Relaxed structures: I4/mcm Ni2B(110) on P6/mmm NbB2(0001)

4 cells of Ni2B(110) on 7 of NbB2(0001), with [1-11] along [5-4-10]; the film is strained by +2.0% and −2.3% in the plane and +0.5% along its normal. The learned potential PET-MAD placed the film on the substrate, for up to three pairs of terminations. DFT then relaxed up to 6 Å on each side of the interface, with the rest of the substrate held and the rest of the film rigid, and the same atoms of each slab alone.

The interface (88 B, 28 Nb and 64 Ni atoms), relaxed in r2SCAN+rVV10:
180
Lattice="-1.5491 8.0495 0 -6.1965 -5.3663 0 0 0 40.32" pbc="T T F"
B -6.197 -3.581 7.216
B -6.198 -1.793 7.217
B -3.1 -1.793 7.217
B -4.648 -0.898 7.216
B -1.55 -0.898 7.216
B -4.649 0.89 7.217
B -1.551 0.89 7.217
B -6.197 1.786 7.216
B -3.099 1.786 7.216
B -6.198 3.573 7.217
B -3.1 3.573 7.217
B -4.648 4.469 7.216
B -1.55 4.469 7.216
B -1.551 6.256 7.217
Nb -4.649 -2.687 8.849
Nb -6.198 -0.004 8.849
Nb -3.099 -0.003 8.849
Nb -4.649 2.68 8.849
Nb -1.55 2.68 8.849
Nb -3.099 5.363 8.849
Nb -1.55 8.046 8.849
B -6.197 -3.58 10.52
B -6.197 -1.79 10.52
B -3.099 -1.79 10.52
B -4.648 -0.896 10.52
B -1.549 -0.896 10.52
B -4.648 0.893 10.52
B -1.55 0.893 10.52
B -6.197 1.787 10.52
B -3.098 1.787 10.52
B -6.197 3.576 10.52
B -3.099 3.576 10.52
B -4.648 4.47 10.52
B -1.549 4.47 10.52
B -1.55 6.259 10.52
Nb -4.647 -2.683 12.179
Nb -6.197 0 12.179
Nb -3.098 0 12.179
Nb 0 0 12.179
Nb -4.647 2.683 12.179
Nb -1.549 2.683 12.179
Nb -3.098 5.366 12.179
B -6.197 -3.578 13.839
B -6.196 -1.789 13.839
B -3.098 -1.789 13.839
B -4.647 -0.894 13.839
B -1.549 -0.894 13.839
B -4.647 0.894 13.839
B -1.549 0.894 13.839
B -6.197 1.789 13.839
B -3.098 1.789 13.839
B -6.197 3.577 13.839
B -3.098 3.578 13.839
B -4.647 4.472 13.839
B -1.549 4.472 13.839
B -1.549 6.261 13.839
Nb -4.649 -2.68 15.484
Nb -6.188 -0.009 15.48
Nb -3.105 0.005 15.495
Nb -7.74 2.684 15.464
Nb -4.638 2.683 15.49
Nb -1.555 2.68 15.485
Nb -3.098 5.364 15.482
B -1.543 -0.89 17.149
B -1.526 6.242 17.117
B -6.192 -3.572 17.161
B -6.219 -1.795 17.196
B -3.117 -1.79 17.167
B -4.668 -0.9 17.18
B -4.648 0.888 17.203
B -1.559 0.881 17.171
B -6.163 1.769 17.159
B -3.102 1.788 17.209
B -6.173 3.593 17.16
B -3.089 3.566 17.211
B -1.551 4.449 17.188
B -4.646 4.479 17.175
Nb -7.667 2.648 18.626
Nb -3.08 5.407 18.67
Nb -4.682 -2.656 18.78
Nb -3.143 -0.015 18.756
Nb -4.662 2.735 18.821
Nb -6.235 -0.039 18.86
Nb -1.508 2.551 18.863
B -1.602 6.378 20.346
B -4.88 -0.95 20.667
Ni -1.097 0.091 20.714
Ni -4.625 1.063 20.702
B -2.686 1.236 20.728
B -6.499 2.068 20.697
Ni -2.028 4.37 20.66
Ni -4.61 4.959 20.668
B -6.34 -1.894 20.776
Ni -5.463 -3.79 21.15
B -1.328 2.219 21.226
B -5.268 3.19 21.152
B -3.069 6.122 21.267
Ni -3.121 -0.804 21.451
Ni -6.494 0.122 21.647
Ni -3.411 2.834 21.644
Ni -5.065 -1.743 22.649
Ni -2 1.023 22.83
Ni -5.874 2.259 22.8
Ni -2.004 7.174 22.843
Ni -1.193 3.288 22.877
Ni -5.128 4.49 22.945
Ni -2.818 4.978 22.902
Ni -4.338 0.52 23.035
Ni -5.885 -3.968 23.815
Ni -2.787 -1.276 23.888
Ni -6.66 0.068 23.978
Ni -3.557 2.75 23.984
B -6.237 -1.957 24.553
B -4.739 -0.663 24.567
B -3.134 0.755 24.598
B -7.064 2.094 24.558
B -1.595 2.094 24.556
B -5.535 3.385 24.576
B -3.944 4.777 24.594
B -2.406 6.114 24.569
Ni -4.357 -2.621 25.12
Ni -1.231 0.086 25.127
Ni -5.135 1.429 25.161
Ni -2.002 4.089 25.157
Ni -5.888 -0.823 26.301
Ni -3.558 -0.381 26.301
Ni -2.79 1.86 26.301
Ni -0.46 2.302 26.301
Ni -6.663 3.202 26.301
Ni -4.333 3.644 26.301
Ni -3.565 5.885 26.301
Ni -1.234 6.327 26.301
Ni -4.337 -2.614 27.467
Ni -1.239 0.069 27.467
Ni -5.112 1.411 27.467
Ni -2.013 4.094 27.467
B -6.273 -1.943 28.05
B -4.723 -0.602 28.049
B -3.175 0.74 28.05
B -7.047 2.081 28.05
B -1.625 2.082 28.049
B -5.498 3.423 28.049
B -3.949 4.764 28.05
B -2.4 6.106 28.049
Ni -5.886 -3.956 28.631
Ni -2.788 -1.273 28.631
Ni -6.661 0.068 28.631
Ni -3.563 2.752 28.631
Ni -5.107 -1.722 29.799
Ni -4.338 0.521 29.797
Ni -2.009 0.961 29.799
Ni -5.882 2.302 29.799
Ni -1.24 3.204 29.797
Ni -5.113 4.546 29.797
Ni -2.783 4.985 29.799
Ni -2.015 7.229 29.797
Ni -5.885 -3.954 30.93
Ni -2.787 -1.271 30.93
Ni -6.66 0.071 30.93
Ni -3.561 2.754 30.93
B -6.272 -1.942 31.534
B -4.723 -0.601 31.533
B -3.174 0.741 31.534
B -7.047 2.083 31.534
B -1.625 2.082 31.533
B -5.498 3.424 31.533
B -3.949 4.766 31.534
B -2.4 6.107 31.533
Ni -4.334 -2.615 32.222
Ni -1.236 0.068 32.222
Ni -5.109 1.41 32.222
Ni -2.011 4.093 32.222
Ni -5.884 -0.826 33.138
Ni -3.561 -0.378 33.138
Ni -2.785 1.857 33.138
Ni -0.463 2.305 33.138
Ni -6.658 3.199 33.138
Ni -4.335 3.647 33.138
Ni -3.56 5.882 33.138
Ni -1.237 6.33 33.138

The strained slab of I4/mcm Ni2B(110) alone (32 B and 64 Ni atoms), relaxed in r2SCAN+rVV10:
96
Lattice="-1.5491 8.0495 0 -6.1965 -5.3663 0 0 0 25.92" pbc="T T F"
Ni -4.987 4.854 6.626
Ni -4.984 1.257 6.731
Ni -2.189 4.266 6.704
Ni -1.256 -0.131 6.875
B -6.69 -2.155 6.981
B -4.998 -1.991 6.997
B -3.45 5.943 7.074
B -3.042 0.968 7.211
B -1.67 2.021 7.207
B -5.507 3.098 7.248
B -1.773 6.134 7.18
B -6.932 2.107 7.262
Ni -3.448 -0.941 7.434
Ni -5.719 -3.871 7.52
Ni -6.34 -0.309 7.589
Ni -3.583 2.798 7.756
Ni -2.775 5.021 8.93
Ni -1.959 0.935 9.002
Ni -5.829 2.243 9.042
Ni -1.253 3.189 8.959
Ni -5.085 4.479 9.003
Ni -1.941 7.221 9.01
Ni -5.085 -1.791 9.061
Ni -4.295 0.528 9.051
Ni -5.863 -3.978 10.046
Ni -2.757 -1.298 9.984
Ni -6.622 0.038 10.031
Ni -3.524 2.746 10.112
B -6.279 -1.977 10.709
B -4.677 -0.607 10.706
B -3.134 0.711 10.705
B -7.042 2.05 10.715
B -1.598 2.054 10.699
B -5.466 3.423 10.71
B -3.901 4.77 10.673
B -2.381 6.071 10.67
Ni -4.303 -2.623 11.27
Ni -1.219 0.036 11.277
Ni -5.098 1.392 11.283
Ni -1.969 4.084 11.274
Ni -6.629 -3.087 12.431
Ni -5.861 -0.846 12.431
Ni -3.53 -0.404 12.431
Ni -7.403 0.938 12.431
Ni -2.763 1.838 12.431
Ni -6.635 3.179 12.431
Ni -4.305 3.621 12.431
Ni -3.537 5.862 12.431
Ni -4.309 -2.637 13.597
Ni -1.211 0.046 13.597
Ni -5.084 1.388 13.597
Ni -1.986 4.071 13.597
B -6.245 -1.966 14.179
B -4.696 -0.625 14.179
B -3.147 0.717 14.179
B -7.02 2.058 14.179
B -1.598 2.059 14.179
B -5.47 3.4 14.179
B -3.921 4.742 14.179
B -2.372 6.083 14.179
Ni -5.859 -3.979 14.761
Ni -2.76 -1.296 14.761
Ni -6.633 0.046 14.761
Ni -3.535 2.729 14.761
Ni -5.08 -1.745 15.929
Ni -4.311 0.498 15.927
Ni -1.981 0.938 15.929
Ni -5.854 2.279 15.929
Ni -1.213 3.182 15.927
Ni -5.085 4.523 15.927
Ni -2.756 4.963 15.929
Ni -1.987 7.206 15.927
Ni -5.857 -3.977 17.059
Ni -2.759 -1.294 17.059
Ni -6.632 0.048 17.059
Ni -3.534 2.731 17.059
B -6.245 -1.965 17.663
B -4.696 -0.624 17.663
B -3.147 0.718 17.663
B -7.019 2.06 17.663
B -1.597 2.059 17.663
B -5.47 3.401 17.663
B -3.921 4.743 17.663
B -2.372 6.084 17.663
Ni -4.307 -2.638 18.352
Ni -1.209 0.045 18.352
Ni -5.081 1.387 18.352
Ni -1.983 4.07 18.352
Ni -6.631 -3.084 19.268
Ni -5.856 -0.849 19.268
Ni -3.533 -0.401 19.268
Ni -7.406 0.941 19.268
Ni -2.758 1.835 19.268
Ni -6.631 3.176 19.268
Ni -4.308 3.624 19.268
Ni -3.532 5.859 19.268

The interface (88 B, 28 Nb and 64 Ni atoms), relaxed in r2SCAN+rVV10:
180
Lattice="-1.5491 8.0495 0 -6.1965 -5.3663 0 0 0 40.32" pbc="T T F"
B -6.197 -3.581 7.071
B -6.198 -1.793 7.072
B -3.1 -1.793 7.072
B -4.648 -0.898 7.071
B -1.55 -0.898 7.071
B -4.649 0.89 7.072
B -1.551 0.89 7.072
B -6.197 1.786 7.071
B -3.099 1.786 7.071
B -6.198 3.573 7.072
B -3.1 3.573 7.072
B -4.648 4.469 7.071
B -1.55 4.469 7.071
B -1.551 6.256 7.072
Nb -4.649 -2.687 8.704
Nb -6.198 -0.004 8.704
Nb -3.099 -0.003 8.704
Nb -4.649 2.68 8.704
Nb -1.55 2.68 8.704
Nb -3.099 5.363 8.704
Nb -1.55 8.046 8.704
B -6.197 -3.58 10.375
B -6.197 -1.79 10.375
B -3.099 -1.79 10.375
B -4.648 -0.896 10.375
B -1.549 -0.896 10.375
B -4.648 0.893 10.375
B -1.55 0.893 10.375
B -6.197 1.787 10.375
B -3.098 1.787 10.375
B -6.197 3.576 10.375
B -3.099 3.576 10.375
B -4.648 4.47 10.375
B -1.549 4.47 10.375
B -1.55 6.259 10.375
Nb -4.647 -2.683 12.034
Nb -6.197 0 12.034
Nb -3.098 0 12.034
Nb 0 0 12.034
Nb -4.647 2.683 12.034
Nb -1.549 2.683 12.034
Nb -3.098 5.366 12.034
B -6.197 -3.578 13.694
B -6.196 -1.789 13.694
B -3.098 -1.789 13.694
B -4.647 -0.894 13.694
B -1.549 -0.894 13.694
B -4.647 0.894 13.694
B -1.549 0.894 13.694
B -6.197 1.789 13.694
B -3.098 1.789 13.694
B -6.197 3.577 13.694
B -3.098 3.578 13.694
B -4.647 4.472 13.694
B -1.549 4.472 13.694
B -1.549 6.261 13.694
Nb -4.65 -2.676 15.335
Nb -6.191 0.007 15.34
Nb -3.098 0 15.348
Nb -4.639 2.681 15.336
Nb -1.546 2.675 15.335
Nb -3.106 5.368 15.337
Nb -1.554 8.042 15.34
B -6.201 -3.598 17.011
B -6.191 -1.769 17.011
B -6.175 1.791 17.017
B -6.198 3.572 17.002
B -3.086 3.567 17.007
B -4.659 4.482 17.008
B -1.546 4.477 17.002
B -1.569 6.257 17.018
B -3.116 -1.772 17.06
B -4.636 -0.87 17.065
B -1.571 -0.9 17.064
B -4.625 0.898 17.064
B -1.559 0.869 17.064
B -3.079 1.77 17.059
Nb -4.694 -2.703 18.559
Nb -6.223 0.031 18.585
Nb -7.716 2.651 18.582
Nb -4.623 2.73 18.568
Nb -1.503 2.703 18.557
Nb -3.121 5.318 18.567
Nb -3.097 -0.002 18.841
Ni -6.169 3.567 20.577
Ni -1.551 4.46 20.577
Ni -3.712 -2.243 20.669
Ni -5.336 -0.609 20.694
Ni -0.832 0.584 20.702
Ni -4.692 1.639 20.692
Ni -2.449 2.216 20.674
Ni -3.018 6.386 20.697
Ni -6.182 -2.695 21.519
Ni -6.954 1.329 21.503
Ni -3.857 4.012 21.528
Ni -3.083 -0.013 21.646
B -5.787 -4.691 22.316
B -4.249 -3.384 22.308
B -6.575 -0.7 22.314
B -1.915 3.361 22.31
B -2.638 -2.018 22.39
B -1.094 -0.6 22.392
B -5.071 0.576 22.388
B -3.53 1.992 22.391
Ni -4.607 -1.416 22.913
Ni -1.56 1.391 22.915
Ni -5.417 2.665 22.865
Ni -2.297 5.361 22.865
Ni -5.407 -3.58 24.049
Ni -0.757 3.555 24.049
Ni -2.302 -0.893 24.074
Ni -6.202 0.436 24.059
Ni -3.863 0.868 24.074
Ni -3.089 3.131 24.058
Ni -4.625 4.893 24.057
Ni -1.512 7.588 24.06
Ni -4.633 -1.355 25.231
Ni -1.532 1.329 25.232
Ni -5.409 2.673 25.215
Ni -2.305 5.351 25.215
B -5.793 -4.708 25.801
B -4.244 -3.366 25.801
B -2.695 -2.025 25.801
B -6.568 -0.683 25.801
B -1.146 -0.683 25.801
B -5.018 0.658 25.801
B -3.47 2 25.801
B -1.92 3.342 25.801
Ni -6.181 -2.696 26.383
Ni -3.083 -0.013 26.383
Ni -6.956 1.329 26.383
Ni -3.858 4.012 26.383
Ni -3.86 -2.246 27.55
Ni -5.402 -0.462 27.55
Ni -0.761 0.437 27.55
Ni -4.634 1.779 27.55
Ni -2.304 2.221 27.55
Ni -6.177 3.562 27.55
Ni -1.536 4.462 27.55
Ni -3.079 6.245 27.55
Ni -6.181 -2.696 28.716
Ni -3.083 -0.012 28.716
Ni -6.956 1.329 28.716
Ni -3.858 4.012 28.716
B -5.795 -4.709 29.29
B -4.245 -3.366 29.29
B -2.697 -2.026 29.29
B -6.57 -0.684 29.29
B -1.146 -0.683 29.29
B -5.019 0.658 29.29
B -3.471 1.999 29.29
B -1.921 3.341 29.29
Ni -4.632 -1.354 29.883
Ni -1.534 1.329 29.883
Ni -5.407 2.671 29.883
Ni -2.309 5.354 29.883
Ni -5.41 -3.588 31.016
Ni -2.311 -0.905 31.016
Ni -6.184 0.437 31.016
Ni -3.856 0.878 31.021
Ni -3.086 3.12 31.016
Ni -0.758 3.561 31.021
Ni -4.631 4.903 31.021
Ni -1.532 7.586 31.021
Ni -4.633 -1.357 32.249
Ni -1.535 1.326 32.249
Ni -5.408 2.667 32.249
Ni -2.309 5.351 32.249
B -5.792 -4.707 32.765
B -4.245 -3.37 32.766
B -2.693 -2.023 32.765
B -6.566 -0.682 32.765
B -1.147 -0.687 32.766
B -5.02 0.654 32.766
B -3.468 2.001 32.765
B -1.922 3.337 32.766
Ni -6.181 -2.701 33.278
Ni -3.083 -0.018 33.278
Ni -6.955 1.323 33.278
Ni -3.857 4.006 33.278

The strained slab of I4/mcm Ni2B(110) alone (32 B and 64 Ni atoms), relaxed in r2SCAN+rVV10:
96
Lattice="-1.5491 8.0495 0 -6.1965 -5.3663 0 0 0 25.6" pbc="T T F"
Ni -3.847 -2.257 6.517
Ni -5.412 -0.456 6.517
Ni -0.749 0.426 6.517
Ni -4.622 1.767 6.517
Ni -2.314 2.228 6.517
Ni -6.186 3.569 6.517
Ni -1.524 4.45 6.517
Ni -3.088 6.252 6.517
Ni -6.178 -2.698 7.416
Ni -3.08 -0.015 7.415
Ni -6.953 1.326 7.416
Ni -3.855 4.009 7.416
B -5.792 -4.71 8.135
B -4.242 -3.369 8.13
B -2.693 -2.027 8.135
B -6.566 -0.686 8.135
B -1.144 -0.686 8.13
B -5.017 0.656 8.13
B -3.468 1.997 8.135
B -1.919 3.339 8.13
Ni -4.63 -1.356 8.727
Ni -1.532 1.327 8.727
Ni -5.405 2.669 8.727
Ni -2.307 5.352 8.727
Ni -5.409 -3.586 9.856
Ni -2.311 -0.902 9.856
Ni -6.183 0.439 9.856
Ni -3.851 0.873 9.856
Ni -3.085 3.122 9.856
Ni -0.753 3.556 9.856
Ni -4.626 4.898 9.856
Ni -1.527 7.581 9.856
Ni -4.63 -1.357 11.043
Ni -1.532 1.326 11.043
Ni -5.405 2.668 11.043
Ni -2.307 5.351 11.043
B -5.792 -4.71 11.602
B -4.243 -3.368 11.602
B -2.694 -2.027 11.602
B -6.566 -0.685 11.602
B -1.144 -0.685 11.602
B -5.017 0.656 11.602
B -3.468 1.998 11.602
B -1.919 3.34 11.602
Ni -6.18 -2.698 12.184
Ni -3.082 -0.015 12.184
Ni -6.955 1.327 12.184
Ni -3.856 4.01 12.184
Ni -3.858 -2.248 13.351
Ni -5.401 -0.464 13.351
Ni -0.76 0.435 13.351
Ni -4.633 1.777 13.351
Ni -2.303 2.219 13.351
Ni -6.176 3.56 13.351
Ni -1.535 4.46 13.351
Ni -3.077 6.243 13.351
Ni -6.18 -2.697 14.518
Ni -3.082 -0.014 14.518
Ni -6.954 1.327 14.518
Ni -3.856 4.01 14.518
B -5.794 -4.711 15.091
B -4.243 -3.368 15.091
B -2.696 -2.028 15.091
B -6.568 -0.686 15.091
B -1.145 -0.685 15.091
B -5.018 0.656 15.091
B -3.47 1.997 15.091
B -1.919 3.339 15.091
Ni -4.631 -1.356 15.684
Ni -1.533 1.327 15.684
Ni -5.405 2.669 15.684
Ni -2.307 5.352 15.684
Ni -5.408 -3.59 16.817
Ni -2.31 -0.907 16.817
Ni -6.183 0.435 16.817
Ni -3.855 0.876 16.823
Ni -3.085 3.118 16.817
Ni -0.757 3.559 16.823
Ni -4.629 4.901 16.823
Ni -1.531 7.584 16.823
Ni -4.632 -1.359 18.05
Ni -1.533 1.324 18.05
Ni -5.406 2.665 18.05
Ni -2.308 5.349 18.05
B -5.79 -4.709 18.566
B -4.244 -3.372 18.567
B -2.692 -2.025 18.566
B -6.565 -0.684 18.566
B -1.146 -0.689 18.567
B -5.019 0.652 18.567
B -3.466 1.999 18.566
B -1.92 3.335 18.567
Ni -6.179 -2.704 19.079
Ni -3.081 -0.02 19.079
Ni -6.954 1.321 19.079
Ni -3.856 4.004 19.079

The interface (88 B, 28 Nb and 64 Ni atoms), relaxed in r2SCAN+rVV10:
180
Lattice="-1.5491 8.0495 0 -6.1965 -5.3663 0 0 0 40.32" pbc="T T F"
Nb -4.645 -2.683 7.273
Nb -6.194 0.001 7.273
Nb -3.096 0.001 7.273
Nb -7.743 2.684 7.273
Nb -4.645 2.684 7.273
Nb -1.547 2.684 7.273
Nb -3.096 5.367 7.273
B -6.196 -3.578 8.767
B -6.196 -1.788 8.766
B -3.098 -1.788 8.766
B -4.647 -0.895 8.767
B -1.549 -0.895 8.767
B -4.647 0.895 8.766
B -1.549 0.895 8.766
B -6.196 1.788 8.767
B -3.098 1.788 8.767
B -6.196 3.578 8.766
B -3.098 3.578 8.766
B -4.647 4.471 8.767
B -1.549 4.471 8.767
B -1.549 6.261 8.766
Nb -6.195 -5.366 10.493
Nb -4.646 -2.683 10.493
Nb -6.195 0 10.493
Nb -3.097 0 10.493
Nb -4.646 2.683 10.493
Nb -1.548 2.683 10.493
Nb -3.097 5.367 10.493
B -6.197 -3.578 12.131
B -6.196 -1.789 12.131
B -3.098 -1.789 12.131
B -4.647 -0.894 12.131
B -1.549 -0.894 12.131
B -4.647 0.894 12.131
B -1.549 0.894 12.131
B -6.197 1.789 12.131
B -3.098 1.789 12.131
B -6.197 3.577 12.131
B -3.098 3.578 12.131
B -4.647 4.472 12.131
B -1.549 4.472 12.131
B -1.549 6.261 12.131
Nb -4.647 -2.683 13.791
Nb -6.197 0 13.791
Nb -3.098 0 13.791
Nb 0 0 13.791
Nb -4.647 2.683 13.791
Nb -1.549 2.683 13.791
Nb -3.098 5.366 13.791
B -6.195 -3.574 15.44
B -1.542 -0.892 15.445
B -4.651 0.891 15.44
B -3.108 3.576 15.445
B -4.65 4.476 15.445
B -1.549 6.257 15.445
B -6.201 -1.791 15.469
B -3.104 -1.785 15.45
B -4.645 -0.892 15.468
B -1.551 0.896 15.464
B -6.191 1.79 15.465
B -3.098 1.788 15.464
B -6.205 3.577 15.465
B -1.547 4.469 15.45
Nb -4.647 -2.696 17.082
Nb -6.202 0.012 17.081
Nb -3.102 -0.009 17.071
Nb -0.012 0.004 17.08
Nb -4.639 2.681 17.079
Nb -1.551 2.693 17.073
Nb -3.101 5.367 17.064
B -6.2 -3.582 18.584
B -4.649 0.897 18.583
B -3.116 -1.857 18.718
B -1.622 -0.911 18.706
B -3.034 3.599 18.708
B -4.6 4.422 18.7
B -1.539 4.545 18.718
B -1.603 6.315 18.698
B -6.202 -1.792 18.932
B -4.656 -0.89 18.925
B -1.552 0.898 18.918
B -6.197 1.792 18.931
B -3.105 1.789 18.921
B -6.202 3.57 18.924
Ni -3.919 -3.082 20.4
Ni -3.092 -0.884 20.442
Ni -0.771 -0.451 20.427
Ni -6.978 0.417 20.419
Ni -3.924 3.147 20.415
Ni -1.601 3.582 20.445
Ni -6.244 -3.552 20.48
Ni -4.653 0.883 20.479
Ni -6.219 2.691 21.25
Ni -5.446 -1.336 21.31
Ni -2.35 1.351 21.303
Ni -3.125 5.374 21.482
B -5.052 -3.342 22.128
B -3.524 -2.018 22.125
B -1.921 -0.65 22.131
B -5.841 0.674 22.132
B -0.399 0.682 22.137
B -4.3 2.019 22.134
B -2.78 3.35 22.128
B -1.176 4.716 22.131
Ni -3.88 -0.006 22.661
Ni -0.82 2.706 22.661
Ni -4.705 3.998 22.679
Ni -1.544 6.754 22.682
Ni -5.442 -4.474 23.843
Ni -4.684 -2.217 23.834
Ni -2.348 -1.785 23.841
Ni -6.213 -0.45 23.836
Ni -1.581 0.472 23.836
Ni -5.456 1.809 23.842
Ni -3.121 2.23 23.836
Ni -2.353 4.486 23.841
Ni -3.902 0.009 24.999
Ni -0.801 2.692 24.999
Ni -4.675 4.035 25.004
Ni -1.577 6.715 25.005
B -5.062 -3.345 25.579
B -3.512 -2.003 25.579
B -1.963 -0.662 25.579
B -5.836 0.68 25.579
B -0.414 0.68 25.579
B -4.287 2.022 25.579
B -2.738 3.363 25.579
B -1.189 4.705 25.579
Ni -5.45 -1.333 26.161
Ni -2.351 1.35 26.161
Ni -6.224 2.692 26.161
Ni -3.126 5.375 26.161
Ni -6.226 -3.566 27.328
Ni -3.896 -3.124 27.328
Ni -3.128 -0.883 27.328
Ni -0.798 -0.441 27.328
Ni -7.001 0.459 27.328
Ni -4.671 0.901 27.328
Ni -3.903 3.142 27.328
Ni -1.572 3.584 27.328
Ni -5.45 -1.332 28.494
Ni -2.351 1.351 28.494
Ni -6.224 2.692 28.494
Ni -3.126 5.376 28.494
B -5.064 -3.346 29.068
B -3.513 -2.003 29.068
B -1.965 -0.663 29.068
B -5.838 0.679 29.068
B -0.415 0.68 29.068
B -4.287 2.021 29.068
B -2.74 3.362 29.068
B -1.189 4.705 29.068
Ni -3.901 0.009 29.661
Ni -0.802 2.692 29.661
Ni -4.675 4.034 29.661
Ni -1.577 6.717 29.661
Ni -5.448 -4.467 30.799
Ni -4.678 -2.225 30.794
Ni -2.35 -1.783 30.799
Ni -6.223 -0.442 30.799
Ni -1.58 0.458 30.794
Ni -5.453 1.8 30.794
Ni -3.124 2.241 30.799
Ni -2.354 4.483 30.794
Ni -3.902 0.006 32.027
Ni -0.803 2.689 32.027
Ni -4.676 4.031 32.027
Ni -1.578 6.714 32.027
B -5.06 -3.343 32.543
B -3.514 -2.007 32.544
B -1.962 -0.66 32.543
B -5.835 0.681 32.543
B -0.416 0.676 32.544
B -4.289 2.017 32.544
B -2.736 3.364 32.543
B -1.19 4.701 32.544
Ni -5.449 -1.338 33.056
Ni -2.351 1.345 33.056
Ni -6.224 2.686 33.056
Ni -3.126 5.37 33.056
